Relaxed surfaces of TiP12Si10 (P3m1)

Miller indices refer to the conventional cell with roughly a = 3.5 Å, c = 44.8 Å. A slab's termination, or an adsorbate's site, needn't be the most stable one. Unless it was free, the lattice is the bulk crystal's, which may come from another functional.

A (0001) slab (12 P, 10 Si and 1 Ti atoms), relaxed in r2SCAN with the first 17 atoms held:
23
Lattice="3.5292 0 0 -1.7646 3.0564 0 0 0 55.8595" pbc="T T F"
Ti 0 0 11.998
P 0 2.038 13.416
Si 0 2.038 15.658
P 0 0 16.645
P 0 2.038 20.206
Si 1.765 1.019 21.2
Si 1.765 1.019 23.567
P 0 2.038 24.562
P 1.765 1.019 28.189
Si 0 0 29.183
Si 0 0 31.55
P 1.765 1.019 32.544
P 0 0 36.172
Si 0 2.038 37.166
Si 0 2.038 39.533
P 0 0 40.527
P 0 2.038 44.154
P 0 0 7.35
Si 0 2.038 8.336
P 0 2.038 10.579
Si 1.765 1.019 45.148
Si 1.765 1.019 47.515
P 0 2.038 48.509

A (11-20) slab (72 P, 60 Si and 6 Ti atoms), relaxed in r2SCAN with the first 46 atoms held:
138
Lattice="6.1127 0 0 0 44.7201 0 0 0 23.5229" pbc="T T F"
Ti 3.056 0 10.879
P 5.094 1.418 10.879
Si 5.094 3.66 10.879
P 3.056 4.648 10.879
P 5.094 8.209 10.879
Si 1.019 9.202 10.879
Si 1.019 11.569 10.879
P 5.094 12.564 10.879
P 1.019 16.191 10.879
Si 3.056 17.185 10.879
Si 3.056 19.552 10.879
P 1.019 20.546 10.879
P 3.056 24.174 10.879
Si 5.094 25.168 10.879
Si 5.094 27.535 10.879
P 3.056 28.529 10.879
P 5.094 32.156 10.879
Si 1.019 33.151 10.879
Si 1.019 35.518 10.879
P 5.094 36.512 10.879
P 3.056 40.072 10.879
Si 5.094 41.06 10.879
P 5.094 43.302 10.879
Ti 0 0 12.644
P 2.038 1.418 12.644
Si 2.038 3.66 12.644
P 0 4.648 12.644
P 2.038 8.209 12.644
Si 4.075 9.202 12.644
Si 4.075 11.569 12.644
P 2.038 12.564 12.644
P 4.075 16.191 12.644
Si 0 17.185 12.644
Si 0 19.552 12.644
P 4.075 20.546 12.644
P 0 24.174 12.644
Si 2.038 25.168 12.644
Si 2.038 27.535 12.644
P 0 28.529 12.644
P 2.038 32.156 12.644
Si 4.075 33.151 12.644
Si 4.075 35.518 12.644
P 2.038 36.512 12.644
P 0 40.072 12.644
Si 2.038 41.06 12.644
P 2.038 43.302 12.644
P 5.627 1.127 6.826
P 2.964 3.108 7.258
P 5.03 8.092 7.289
P 5.026 12.745 7.32
P 0.962 16.059 7.29
P 0.954 20.721 7.317
P 2.998 24.038 7.29
P 2.991 28.697 7.315
P 5.035 32.008 7.297
P 5.029 36.664 7.298
P 2.969 40 7.296
P 4.842 43.307 7.395
Ti 3.302 0.498 7.631
Si 5.058 2.986 7.741
Si 0.565 9.262 7.942
Si 0.575 11.581 7.948
Si 2.613 17.231 7.941
Si 2.612 19.552 7.95
Si 4.649 25.209 7.942
Si 4.65 27.529 7.946
Si 4.649 41.191 7.851
Si 0.571 33.178 7.954
Si 0.571 35.5 7.952
P 2.152 43.416 8.94
P 6.034 4.564 9.019
Si 4.155 9.192 9.015
Si 4.148 11.6 9.021
Si 0.08 17.162 9.013
Si 0.077 19.579 9.018
Si 2.116 25.142 9.012
Si 2.114 27.559 9.019
Si 4.154 33.125 9.013
Si 4.151 35.545 9.014
Si 2.107 41.095 9.025
Ti 0.016 44.596 9.022
P 2.096 8.187 9.116
P 2.103 12.625 9.147
P 4.136 16.156 9.123
P 4.142 20.599 9.142
P 0.06 24.135 9.125
P 0.066 28.579 9.14
P 2.101 32.111 9.13
P 2.101 36.564 9.133
P 0.039 40.116 9.084
Si 1.962 3.604 9.217
P 1.843 1.408 9.404
P 4.899 1.408 14.119
Si 5.019 3.604 14.306
P 5.152 8.187 14.407
P 5.16 12.625 14.376
P 1.079 16.156 14.4
P 1.086 20.599 14.381
P 3.116 24.135 14.398
P 3.123 28.579 14.383
P 5.158 32.111 14.393
P 5.157 36.564 14.39
P 3.096 40.116 14.438
P 2.978 4.564 14.504
Si 1.099 9.192 14.508
Si 1.092 11.6 14.502
Si 3.136 17.162 14.51
Si 3.133 19.579 14.505
Si 5.172 25.142 14.511
Si 5.17 27.559 14.504
Si 1.098 33.125 14.51
Si 1.094 35.545 14.509
Si 5.163 41.095 14.498
Ti 3.072 44.596 14.501
P 5.209 43.416 14.583
Si 3.621 9.262 15.581
Si 3.632 11.581 15.575
Si 5.669 17.231 15.582
Si 5.668 19.552 15.573
Si 1.593 25.209 15.581
Si 1.593 27.529 15.577
Si 3.627 33.178 15.569
Si 3.628 35.5 15.571
Si 1.593 41.191 15.672
Si 2.002 2.986 15.782
Ti 0.246 0.498 15.892
P 1.785 43.307 16.128
P 1.973 8.092 16.234
P 1.969 12.745 16.203
P 4.018 16.059 16.233
P 4.01 20.721 16.206
P 6.054 24.038 16.233
P 6.047 28.697 16.208
P 1.978 32.008 16.226
P 1.973 36.664 16.225
P 6.025 40 16.227
P 6.021 3.108 16.265
P 2.571 1.127 16.697

A (0001) slab (12 P, 10 Si and 1 Ti atoms), relaxed in r2SCAN with the first 17 atoms held:
23
Lattice="3.5292 0 0 -1.7646 3.0564 0 0 0 55.7928" pbc="T T F"
P 0 0 11.705
P 0 2.038 15.333
Si 1.765 1.019 16.327
Si 1.765 1.019 18.694
P 0 2.038 19.688
P 0 0 23.249
Si 0 2.038 24.236
P 0 2.038 26.478
Ti 0 0 27.896
P 0 2.038 29.314
Si 0 2.038 31.556
P 0 0 32.544
P 0 2.038 36.105
Si 1.765 1.019 37.099
Si 1.765 1.019 39.465
P 0 2.038 40.46
P 1.765 1.019 44.087
P 0 0 7.351
Si 0 2.038 8.345
Si 0 2.038 10.711
Si 0 0 45.081
Si 0 0 47.448
P 1.765 1.019 48.442
